Relaxed structures from a DFT study of AlCl3 adsorbed on Al-terminated γ-TiAl(110)

They can include metastable forms and reference structures, such as a clean host or a free molecule. Learned potentials proposed many of the starting structures, and made any amorphous part.

A slab (Al49Cl3Ti36), relaxed in rev-vdW-DF2 with the first 48 atoms held:
88
Lattice="12.1905 0 0 -4.0635 11.2331 0 0 0 25" pbc="T T F"
Al 0 1.404 6
Al 4.064 1.404 6
Al 8.127 1.404 6
Al 0 4.212 6
Al 4.064 4.212 6
Al 8.127 4.212 6
Al 0 7.021 6
Al 4.064 7.021 6
Al 8.127 7.021 6
Al 0 9.829 6
Al 4.064 9.829 6
Al 8.127 9.829 6
Ti 2.032 0 7.404
Ti 6.095 0 7.404
Ti 10.159 0 7.404
Ti 2.032 2.808 7.404
Ti 6.095 2.808 7.404
Ti 10.159 2.808 7.404
Ti -2.032 5.617 7.404
Ti 2.032 5.617 7.404
Ti 6.095 5.617 7.404
Ti -2.032 8.425 7.404
Ti 2.032 8.425 7.404
Ti 6.095 8.425 7.404
Al 0 1.404 8.808
Al 4.064 1.404 8.808
Al 8.127 1.404 8.808
Al 0 4.212 8.808
Al 4.064 4.212 8.808
Al 8.127 4.212 8.808
Al 0 7.021 8.808
Al 4.064 7.021 8.808
Al 8.127 7.021 8.808
Al 0 9.829 8.808
Al 4.064 9.829 8.808
Al 8.127 9.829 8.808
Ti 2.032 0 10.212
Ti 6.095 0 10.212
Ti 10.159 0 10.212
Ti 2.032 2.808 10.212
Ti 6.095 2.808 10.212
Ti 10.159 2.808 10.212
Ti -2.032 5.617 10.212
Ti 2.032 5.617 10.212
Ti 6.095 5.617 10.212
Ti -2.032 8.425 10.212
Ti 2.032 8.425 10.212
Ti 6.095 8.425 10.212
Al -0.002 1.399 11.63
Al 4.069 1.401 11.638
Al 8.127 1.408 11.627
Al -0.003 4.214 11.632
Al 4.065 4.207 11.626
Al 8.127 4.223 11.637
Al 0.003 7.019 11.635
Al 4.067 7.024 11.643
Al 0.008 9.836 11.637
Al 4.067 9.82 11.644
Al 8.118 9.819 11.633
Al 8.122 7.026 11.651
Ti 2.017 2.796 13.036
Ti 6.101 2.821 13.041
Ti 10.165 2.808 13.032
Ti 2.033 5.609 13.044
Ti 6.089 11.228 13.022
Ti 6.127 0.001 13.07
Ti -2.035 5.63 13.064
Ti 6.103 5.631 13.071
Ti -2 8.425 13.051
Ti 2.024 8.432 13.051
Ti 6.062 8.405 13.136
Ti -2.038 11.224 13.05
Al 8.134 1.428 14.347
Al 4.047 4.179 14.33
Al 8.138 9.831 14.331
Al -0.012 1.394 14.363
Al 4.067 1.4 14.354
Al 0 4.21 14.361
Al 8.138 4.217 14.367
Al 0.014 7.019 14.385
Al 0.013 9.837 14.377
Al 3.936 6.974 14.478
Al 8.203 7.026 14.493
Al 4.045 9.863 14.474
Al 5.98 8.231 15.819
Cl 4.401 6.767 16.799
Cl 5.058 9.998 16.887
Cl 7.788 7.46 16.957

A slab (Al49Cl3Ti36), relaxed in rev-vdW-DF2 with the first 48 atoms held:
88
Lattice="12.1905 0 0 -4.0635 11.2331 0 0 0 25" pbc="T T F"
Al 0 1.404 6
Al 4.064 1.404 6
Al 8.127 1.404 6
Al 0 4.212 6
Al 4.064 4.212 6
Al 8.127 4.212 6
Al 0 7.021 6
Al 4.064 7.021 6
Al 8.127 7.021 6
Al 0 9.829 6
Al 4.064 9.829 6
Al 8.127 9.829 6
Ti 2.032 0 7.404
Ti 6.095 0 7.404
Ti 10.159 0 7.404
Ti 2.032 2.808 7.404
Ti 6.095 2.808 7.404
Ti 10.159 2.808 7.404
Ti -2.032 5.617 7.404
Ti 2.032 5.617 7.404
Ti 6.095 5.617 7.404
Ti -2.032 8.425 7.404
Ti 2.032 8.425 7.404
Ti 6.095 8.425 7.404
Al 0 1.404 8.808
Al 4.064 1.404 8.808
Al 8.127 1.404 8.808
Al 0 4.212 8.808
Al 4.064 4.212 8.808
Al 8.127 4.212 8.808
Al 0 7.021 8.808
Al 4.064 7.021 8.808
Al 8.127 7.021 8.808
Al 0 9.829 8.808
Al 4.064 9.829 8.808
Al 8.127 9.829 8.808
Ti 2.032 0 10.212
Ti 6.095 0 10.212
Ti 10.159 0 10.212
Ti 2.032 2.808 10.212
Ti 6.095 2.808 10.212
Ti 10.159 2.808 10.212
Ti -2.032 5.617 10.212
Ti 2.032 5.617 10.212
Ti 6.095 5.617 10.212
Ti -2.032 8.425 10.212
Ti 2.032 8.425 10.212
Ti 6.095 8.425 10.212
Al 0.005 1.413 11.636
Al 4.059 1.412 11.636
Al 8.127 1.402 11.629
Al 8.127 4.223 11.635
Al 0.003 7.018 11.631
Al 4.06 7.018 11.633
Al 8.128 7.018 11.637
Al 0.003 9.831 11.631
Al 4.063 9.826 11.633
Al 8.125 9.829 11.631
Al 0.009 4.204 11.651
Al 4.053 4.204 11.651
Ti 2.031 0.002 13.024
Ti 6.102 0 13.045
Ti 10.153 0 13.045
Ti 6.123 2.816 13.04
Ti 10.13 2.815 13.041
Ti -2.033 8.432 13.037
Ti 2.029 8.418 13.038
Ti 6.1 8.424 13.04
Ti -2.008 5.614 13.063
Ti 2.029 5.601 13.068
Ti 6.075 5.615 13.065
Ti 2.032 2.812 13.155
Al -0.038 1.385 14.343
Al 4.101 1.384 14.343
Al 8.127 1.405 14.372
Al 8.128 4.224 14.388
Al -0.003 7.04 14.355
Al 4.063 7.038 14.353
Al 8.132 7.02 14.364
Al 0.002 9.836 14.357
Al 4.063 9.827 14.357
Al 8.125 9.831 14.361
Al -0.077 4.224 14.52
Al 4.141 4.224 14.519
Al 2.032 2.861 15.896
Cl 0.291 4.131 16.853
Cl 3.772 4.132 16.852
Cl 2.031 1.151 17.233

A slab (Al49Cl3Ti36), relaxed in rev-vdW-DF2 with the first 48 atoms held:
88
Lattice="12.1905 0 0 -4.0635 11.2331 0 0 0 25" pbc="T T F"
Al 0 1.404 6
Al 4.064 1.404 6
Al 8.127 1.404 6
Al 0 4.212 6
Al 4.064 4.212 6
Al 8.127 4.212 6
Al 0 7.021 6
Al 4.064 7.021 6
Al 8.127 7.021 6
Al 0 9.829 6
Al 4.064 9.829 6
Al 8.127 9.829 6
Ti 2.032 0 7.404
Ti 6.095 0 7.404
Ti 10.159 0 7.404
Ti 2.032 2.808 7.404
Ti 6.095 2.808 7.404
Ti 10.159 2.808 7.404
Ti -2.032 5.617 7.404
Ti 2.032 5.617 7.404
Ti 6.095 5.617 7.404
Ti -2.032 8.425 7.404
Ti 2.032 8.425 7.404
Ti 6.095 8.425 7.404
Al 0 1.404 8.808
Al 4.064 1.404 8.808
Al 8.127 1.404 8.808
Al 0 4.212 8.808
Al 4.064 4.212 8.808
Al 8.127 4.212 8.808
Al 0 7.021 8.808
Al 4.064 7.021 8.808
Al 8.127 7.021 8.808
Al 0 9.829 8.808
Al 4.064 9.829 8.808
Al 8.127 9.829 8.808
Ti 2.032 0 10.212
Ti 6.095 0 10.212
Ti 10.159 0 10.212
Ti 2.032 2.808 10.212
Ti 6.095 2.808 10.212
Ti 10.159 2.808 10.212
Ti -2.032 5.617 10.212
Ti 2.032 5.617 10.212
Ti 6.095 5.617 10.212
Ti -2.032 8.425 10.212
Ti 2.032 8.425 10.212
Ti 6.095 8.425 10.212
Al -0.001 1.397 11.639
Al 4.06 1.402 11.633
Al 8.131 1.405 11.624
Al 0.002 4.213 11.638
Al 4.06 4.211 11.627
Al 8.13 4.215 11.631
Al 0.005 7.014 11.637
Al 4.068 7.03 11.645
Al 8.12 7.028 11.632
Al 0.002 9.831 11.635
Al 4.068 9.825 11.644
Al 8.122 9.824 11.651
Ti 6.1 0.002 13.044
Ti 2.03 2.807 13.041
Ti 6.093 2.816 13.027
Ti 10.162 2.8 13.042
Ti 6.094 5.623 13.021
Ti 10.153 5.621 13.05
Ti -2.003 8.426 13.049
Ti 2.058 5.617 13.071
Ti 2.022 8.418 13.052
Ti 6.068 8.444 13.137
Ti -2.039 11.224 13.067
Ti 6.105 11.217 13.071
Al 8.114 1.433 14.331
Al 4.064 4.192 14.346
Al 8.142 7.014 14.333
Al 0.004 1.407 14.37
Al 4.07 1.402 14.358
Al 0.002 4.213 14.359
Al 8.121 4.221 14.358
Al 0.007 7.014 14.376
Al 0.012 9.831 14.385
Al 4.043 6.989 14.469
Al 8.203 9.822 14.495
Al 3.94 9.874 14.48
Al 5.984 8.607 15.822
Cl 4.413 10.079 16.8
Cl 5.059 6.845 16.894
Cl 7.794 9.376 16.958
